Relaxed point defects in Hf3Pd12Hg (P4/mmm)

Each is one defect in a periodic cell, named by the atoms that it adds and removes. Nearby atoms may have rearranged, and its site needn't be the most stable one. Unless it was free, the lattice is the bulk crystal's, which may come from another functional.

One interstitial N atom (Hf6Hg2NPd24), relaxed in r2SCAN with the lattice free:
33
Lattice="-4.0131 -4.0217 0 -4.0131 0 16.0536 0 -0.0001 -32.1073" pbc="T T T"
Pd -4.011 -2.019 -21.969
Pd -2.004 -0.008 -21.975
Pd -4.011 -2.019 -18.071
Pd -2.004 -0.008 -18.074
Pd -6.017 -2.029 -16.117
Hf -4.003 -0.008 -16.114
Pd -4.011 -2.019 -14.16
Pd -2.004 -0.008 -14.139
Pd -6.017 -2.114 -12.176
Pd -2.004 -1.924 -12.176
Hf -3.924 -0.008 -12.008
Hf -0.084 -0.008 -12.008
Pd -4.011 -2.019 -10.107
Pd -2.004 -0.008 -10.08
Pd -6.017 -2.028 -8.001
Hg -3.996 -0.008 -7.981
Hg -0.013 -0.008 -7.981
Pd -4.011 -2.019 -5.915
Pd -2.004 -0.008 -5.915
Hf -4.012 -0.008 -4.068
Pd -6.017 -2.02 -3.973
Pd -4.011 -2.019 -2.018
Pd -2.004 -0.008 -2.011
Pd -6.017 -2.009 -0.063
Hf -4.019 -0.008 -0.06
Pd -2.004 -0.008 1.835
Pd -4.011 -2.019 1.894
N -2.004 -0.008 4.08
Pd -4.011 -2.019 5.947
Pd -2.004 -0.008 6.12
Pd -6.017 -2.01 8.052
Hf -4.009 -0.008 11.985
Pd -6.017 -2.018 12.081
